Relaxed surfaces of W7Mo (Im-3m)

Miller indices refer to the conventional cell with roughly a = 6.4 Å. A slab's termination, or an adsorbate's site, needn't be the most stable one. Unless it was free, the lattice is the bulk crystal's, which may come from another functional.

A (110) slab (2 Mo and 14 W atoms), relaxed in r2SCAN with the first 8 atoms held:
16
Lattice="5.4868 0 0 -1.8289 5.173 0 0 0 21.46" pbc="T T F"
W 0 0 6.204
W 2.743 0 6.207
W -0.914 2.587 6.207
Mo 1.829 2.587 6.186
W 0.914 1.293 8.36
W 3.658 1.293 8.36
W 0 3.88 8.36
W 2.743 3.88 8.36
Mo 0 0 10.609
W 2.743 0 10.612
W -0.914 2.587 10.612
W 1.829 2.587 10.609
W 0.915 1.294 12.768
W 3.656 1.295 12.777
W 0.002 3.878 12.777
W 2.743 3.879 12.768

A (110) slab with N added as an adsorbate (4 Mo, 1 N and 28 W atoms), relaxed in r2SCAN with the first 16 atoms held:
33
Lattice="3.6579 5.173 0 -7.3158 5.173 0 0 0 21.46" pbc="T T F"
W -1.831 1.295 6.194
W 0.915 1.294 6.201
W -5.485 3.878 6.194
W -2.744 3.879 6.201
W 0.002 3.878 6.194
W 2.743 3.879 6.201
W -3.66 6.468 6.194
W -0.914 6.467 6.201
Mo 0 0 8.36
W -3.658 2.587 8.36
W -0.914 2.587 8.36
W 1.829 2.587 8.36
W -4.572 5.173 8.36
Mo -1.829 5.173 8.36
W 0.914 5.173 8.36
W -2.743 7.76 8.36
W -1.833 1.296 10.6
W 0.909 1.295 10.625
W -5.484 3.877 10.603
W -2.733 3.876 10.626
W 0 3.88 10.556
W 2.74 3.884 10.625
W -3.659 6.467 10.599
W -0.908 6.458 10.626
Mo -3.72 2.631 12.833
W -0.9 2.593 12.809
Mo 1.826 2.588 12.757
W -4.572 5.146 12.758
W -7.284 5.151 12.811
W -1.826 5.171 12.768
W 0.913 5.158 12.809
W -2.718 7.768 12.758
N -1.571 1.111 13.892

A (110) slab with N added as an adsorbate (4 Mo, 1 N and 28 W atoms), relaxed in r2SCAN with the first 16 atoms held:
33
Lattice="3.6579 5.173 0 -7.3158 5.173 0 0 0 21.46" pbc="T T F"
W 0 0 6.204
Mo -3.658 2.587 6.186
W -0.914 2.587 6.207
Mo 1.829 2.587 6.186
W -4.572 5.173 6.207
W -1.829 5.173 6.204
W 0.914 5.173 6.207
W -2.743 7.76 6.207
W -1.829 1.293 8.36
W 0.914 1.293 8.36
W -5.487 3.88 8.36
W -2.743 3.88 8.36
W 0 3.88 8.36
W 2.743 3.88 8.36
W -3.658 6.466 8.36
W -0.914 6.466 8.36
Mo 0 0 10.549
W -3.658 2.587 10.601
W -0.908 2.583 10.623
W 1.829 2.587 10.595
W -4.578 5.178 10.623
Mo -1.829 5.173 10.615
W 0.92 5.168 10.623
W -2.75 7.763 10.623
W -1.837 1.299 12.765
W 0.896 1.267 12.804
W -5.478 3.874 12.765
W -2.726 3.905 12.76
W -0.012 3.888 12.826
W 2.762 3.906 12.804
W -0.932 6.442 12.76
W -3.646 6.458 12.826
N 1.829 2.587 13.883

A (110) slab with N added as an adsorbate (4 Mo, 1 N and 28 W atoms), relaxed in r2SCAN with the first 16 atoms held:
33
Lattice="3.6579 5.173 0 -7.3158 5.173 0 0 0 21.46" pbc="T T F"
W 0 0 6.204
Mo -3.658 2.587 6.186
W -0.914 2.587 6.207
Mo 1.829 2.587 6.186
W -4.572 5.173 6.207
W -1.829 5.173 6.204
W 0.914 5.173 6.207
W -2.743 7.76 6.207
W -1.829 1.293 8.36
W 0.914 1.293 8.36
W -5.487 3.88 8.36
W -2.743 3.88 8.36
W 0 3.88 8.36
W 2.743 3.88 8.36
W -3.658 6.466 8.36
W -0.914 6.466 8.36
W -3.658 2.586 10.549
Mo 0 0 10.605
W -0.921 2.593 10.624
W 1.829 2.586 10.611
W -4.563 5.168 10.624
Mo -1.828 5.173 10.593
W 0.906 5.177 10.624
W -2.736 7.752 10.624
W -1.821 1.288 12.766
W 0.932 1.318 12.76
W -2.768 3.844 12.804
W -5.493 3.884 12.765
W 0.013 3.871 12.826
W 2.726 3.855 12.76
W -3.668 6.474 12.826
W -0.889 6.502 12.804
N -1.839 5.18 13.869

A (110) slab with O added as an adsorbate (4 Mo, 1 O and 28 W atoms), relaxed in r2SCAN with the first 16 atoms held:
33
Lattice="3.6579 5.173 0 -7.3158 5.173 0 0 0 21.46" pbc="T T F"
W -1.831 1.295 6.194
W 0.915 1.294 6.201
W -5.485 3.878 6.194
W -2.744 3.879 6.201
W 0.002 3.878 6.194
W 2.743 3.879 6.201
W -3.66 6.468 6.194
W -0.914 6.467 6.201
Mo 0 0 8.36
W -3.658 2.587 8.36
W -0.914 2.587 8.36
W 1.829 2.587 8.36
W -4.572 5.173 8.36
Mo -1.829 5.173 8.36
W 0.914 5.173 8.36
W -2.743 7.76 8.36
W -1.834 1.297 10.617
W 0.905 1.299 10.618
W -5.484 3.878 10.586
W -2.737 3.882 10.618
W -0.009 3.886 10.588
W 2.735 3.887 10.618
W -3.663 6.47 10.594
W -0.915 6.46 10.618
W -0.922 2.605 12.817
Mo 1.828 2.587 12.756
Mo -3.761 2.659 12.782
W -7.276 5.145 12.78
W -4.583 5.181 12.756
W -1.809 5.159 12.771
W 0.894 5.174 12.817
W -2.754 7.767 12.756
O -1.346 0.952 13.958

A (110) slab with O added as an adsorbate (4 Mo, 1 O and 28 W atoms), relaxed in r2SCAN with the first 16 atoms held:
33
Lattice="3.6579 5.173 0 -7.3158 5.173 0 0 0 21.46" pbc="T T F"
W -1.831 1.295 6.194
W 0.915 1.294 6.201
W -5.485 3.878 6.194
W -2.744 3.879 6.201
W 0.002 3.878 6.194
W 2.743 3.879 6.201
W -3.66 6.468 6.194
W -0.914 6.467 6.201
Mo 0 0 8.36
W -3.658 2.587 8.36
W -0.914 2.587 8.36
W 1.829 2.587 8.36
W -4.572 5.173 8.36
Mo -1.829 5.173 8.36
W 0.914 5.173 8.36
W -2.743 7.76 8.36
W -1.823 1.289 10.615
W -2.741 3.882 10.589
W 0.01 3.872 10.616
W -6.4 6.464 10.623
W -3.658 6.471 10.611
W -0.911 6.464 10.601
W -4.56 9.042 10.591
W -1.832 9.046 10.612
W -4.473 5.101 12.737
W 0.912 5.174 12.732
W -0.961 2.621 12.791
W -7.297 5.17 12.824
W -1.811 5.171 12.768
Mo 0.018 7.744 12.791
Mo -5.459 7.761 12.84
W -2.765 7.771 12.762
O 0.352 1.638 13.968

A (110) slab with O added as an adsorbate (4 Mo, 1 O and 28 W atoms), relaxed in r2SCAN with the first 16 atoms held:
33
Lattice="3.6579 5.173 0 -7.3158 5.173 0 0 0 21.46" pbc="T T F"
W -1.831 1.295 6.194
W 0.915 1.294 6.201
W -5.485 3.878 6.194
W -2.744 3.879 6.201
W 0.002 3.878 6.194
W 2.743 3.879 6.201
W -3.66 6.468 6.194
W -0.914 6.467 6.201
Mo 0 0 8.36
W -3.658 2.587 8.36
W -0.914 2.587 8.36
W 1.829 2.587 8.36
W -4.572 5.173 8.36
Mo -1.829 5.173 8.36
W 0.914 5.173 8.36
W -2.743 7.76 8.36
W -1.828 1.292 10.596
W -5.473 3.87 10.588
W -2.749 3.878 10.621
W 0.002 3.878 10.586
W -6.391 6.458 10.617
W -3.659 6.467 10.619
W -0.915 6.472 10.621
W -4.561 9.046 10.617
W -7.309 5.168 12.737
Mo -3.685 2.606 12.795
W -0.893 2.572 12.754
Mo 1.784 2.618 12.801
W -1.733 5.105 12.751
W -4.558 5.164 12.832
W 0.935 5.157 12.754
W -2.731 7.748 12.832
O -4.119 6.792 13.972

A (110) slab with Mo8W4 beyond the crystal's formula (9 Mo and 11 W atoms), relaxed in r2SCAN:
20
Lattice="5.4868 0 0 -1.8289 5.173 0 0 0 23.6999" pbc="T T F"
Mo 0 0 7.481
Mo 2.743 0 7.479
Mo -0.914 2.587 7.479
Mo 1.829 2.587 7.485
W 0.914 1.293 9.603
W 3.657 1.294 9.604
W 0.001 3.879 9.604
W 2.744 3.88 9.603
Mo 0 0 11.85
W 2.743 0 11.85
W -0.914 2.587 11.85
W 1.829 2.587 11.85
W 0.914 1.293 14.097
W 3.657 1.294 14.096
W 0.001 3.879 14.096
W 2.744 3.88 14.097
Mo 0 0 16.219
Mo 2.743 0 16.221
Mo -0.914 2.587 16.221
Mo 1.829 2.587 16.215

A (110) slab with Mo6W6 beyond the crystal's formula (7 Mo and 13 W atoms), relaxed in r2SCAN:
20
Lattice="5.4868 0 0 -1.8289 5.173 0 0 0 23.6999" pbc="T T F"
W 0 0 7.492
Mo 2.743 0 7.462
Mo -0.914 2.587 7.462
Mo 1.829 2.587 7.477
W 0.914 1.293 9.607
W 3.656 1.295 9.602
W 0.002 3.878 9.602
W 2.744 3.88 9.607
Mo 0 0 11.85
W 2.743 0 11.85
W -0.914 2.587 11.85
W 1.829 2.587 11.85
W 0.914 1.293 14.093
W 3.656 1.295 14.098
W 0.002 3.878 14.098
W 2.744 3.88 14.093
W 0 0 16.208
Mo 2.743 0 16.238
Mo -0.914 2.587 16.238
Mo 1.829 2.587 16.223

A (110) slab with Mo8 beyond the crystal's formula (12 Mo and 28 W atoms), relaxed in r2SCAN:
40
Lattice="6.3356 0 0 0 8.9599 0 0 0 23.6999" pbc="T T F"
Mo 0 4.498 7.45
Mo 1.591 2.247 7.462
Mo 4.745 2.247 7.462
W 3.168 4.485 7.473
W 1.59 6.717 7.472
W 4.745 6.717 7.472
Mo 0 8.943 7.454
Mo 3.168 8.948 7.46
W 1.583 0 9.6
W 4.753 0 9.6
W 0 2.241 9.593
W 3.168 2.237 9.595
W 1.583 4.48 9.608
W 4.753 4.48 9.608
W 0 6.718 9.62
W 3.168 6.723 9.622
Mo 0 0 11.85
W 3.168 0 11.85
W 1.583 2.239 11.841
W 4.752 2.239 11.841
W 0 4.48 11.85
Mo 3.168 4.48 11.85
W 1.583 6.721 11.859
W 4.752 6.721 11.859
W 1.583 0 14.1
W 4.753 0 14.1
W 0 2.242 14.08
W 3.168 2.237 14.078
W 1.583 4.48 14.091
W 4.753 4.48 14.091
W 0 6.719 14.107
W 3.168 6.723 14.105
Mo 0 0.017 16.246
Mo 3.168 0.012 16.24
W 1.59 2.243 16.228
W 4.745 2.243 16.228
W 3.168 4.475 16.227
Mo 1.591 6.713 16.238
Mo 4.745 6.713 16.238
Mo 0 4.462 16.25

A (110) slab with Mo3W beyond the crystal's formula (5 Mo and 15 W atoms), relaxed in r2SCAN:
20
Lattice="5.4868 0 0 -1.8289 5.173 0 0 0 23.6999" pbc="T T F"
Mo 0 0 7.448
W 2.743 0 7.484
W -0.914 2.587 7.484
Mo 1.829 2.587 7.451
W 0.914 1.293 9.6
W 3.656 1.295 9.612
W 0.002 3.878 9.612
W 2.744 3.88 9.6
Mo 0 0 11.85
W 2.743 0 11.85
W -0.914 2.587 11.85
W 1.829 2.587 11.85
W 0.914 1.293 14.1
W 3.656 1.295 14.088
W 0.002 3.878 14.088
W 2.744 3.88 14.1
W 2.743 0 16.215
W -0.914 2.587 16.215
Mo 1.829 2.587 16.249
Mo 0 0 16.252

A (110) slab with MoW3 beyond the crystal's formula (3 Mo and 17 W atoms), relaxed in r2SCAN:
20
Lattice="5.4868 0 0 -1.8289 5.173 0 0 0 23.6999" pbc="T T F"
Mo 1.829 2.587 7.442
W 0 0 7.458
W 2.743 0 7.465
W -0.914 2.587 7.465
W 0.914 1.293 9.603
W 3.655 1.295 9.608
W 0.003 3.878 9.608
W 2.744 3.88 9.603
Mo 0 0 11.85
W 2.743 0 11.85
W -0.914 2.587 11.85
W 1.829 2.587 11.85
W 0.914 1.293 14.097
W 3.655 1.295 14.092
W 0.003 3.878 14.092
W 2.744 3.88 14.097
W 0 0 16.241
W 2.743 0 16.235
W -0.914 2.587 16.235
Mo 1.829 2.587 16.258

A (110) slab with Mo2W2 beyond the crystal's formula (4 Mo and 16 W atoms), relaxed in r2SCAN:
20
Lattice="5.4868 0 0 -1.8289 5.173 0 0 0 23.6999" pbc="T T F"
Mo 3.654 1.296 7.439
W 0.914 1.292 7.476
W 0.004 3.877 7.458
W 2.744 3.881 7.476
W 2.743 0 9.602
Mo 5.486 0.001 9.605
W -0.914 2.587 9.602
W 1.83 2.586 9.611
W 0.914 1.293 11.85
W 3.658 1.293 11.85
W 0 3.88 11.85
W 2.743 3.88 11.85
W 2.743 0 14.098
W 5.485 0.001 14.089
W -0.915 2.587 14.098
Mo 1.83 2.586 14.095
W 0.915 1.294 16.224
W -0.004 3.883 16.242
W 2.743 3.879 16.224
Mo 3.662 1.291 16.261

A (110) slab with W8 beyond the crystal's formula (4 Mo and 36 W atoms), relaxed in r2SCAN:
40
Lattice="6.3356 0 0 0 8.9599 0 0 0 23.6999" pbc="T T F"
W 0 0 7.448
Mo 0 4.48 7.435
W 3.168 0 7.456
W 1.589 2.237 7.455
W 4.746 2.237 7.455
W 3.168 4.48 7.457
W 1.589 6.723 7.455
W 4.746 6.723 7.455
W 1.583 0 9.608
W 4.752 0 9.608
W 0 2.243 9.606
W 3.168 2.239 9.609
W 1.583 4.48 9.601
W 4.752 4.48 9.601
W 0 6.717 9.606
W 3.168 6.721 9.609
Mo 0 0 11.85
W 3.168 0 11.85
W 1.583 2.241 11.85
W 4.752 2.241 11.85
W 0 4.48 11.85
Mo 3.168 4.48 11.85
W 1.583 6.719 11.85
W 4.752 6.719 11.85
W 1.583 0 14.092
W 4.752 0 14.092
W 0 2.243 14.094
W 3.168 2.239 14.091
W 1.583 4.48 14.099
W 4.752 4.48 14.099
W 0 6.717 14.094
W 3.168 6.721 14.091
W 3.168 0 16.244
W 1.589 2.237 16.245
W 4.746 2.237 16.245
W 3.168 4.48 16.243
W 1.589 6.723 16.245
W 4.746 6.723 16.245
W 0 0 16.252
Mo 0 4.48 16.265
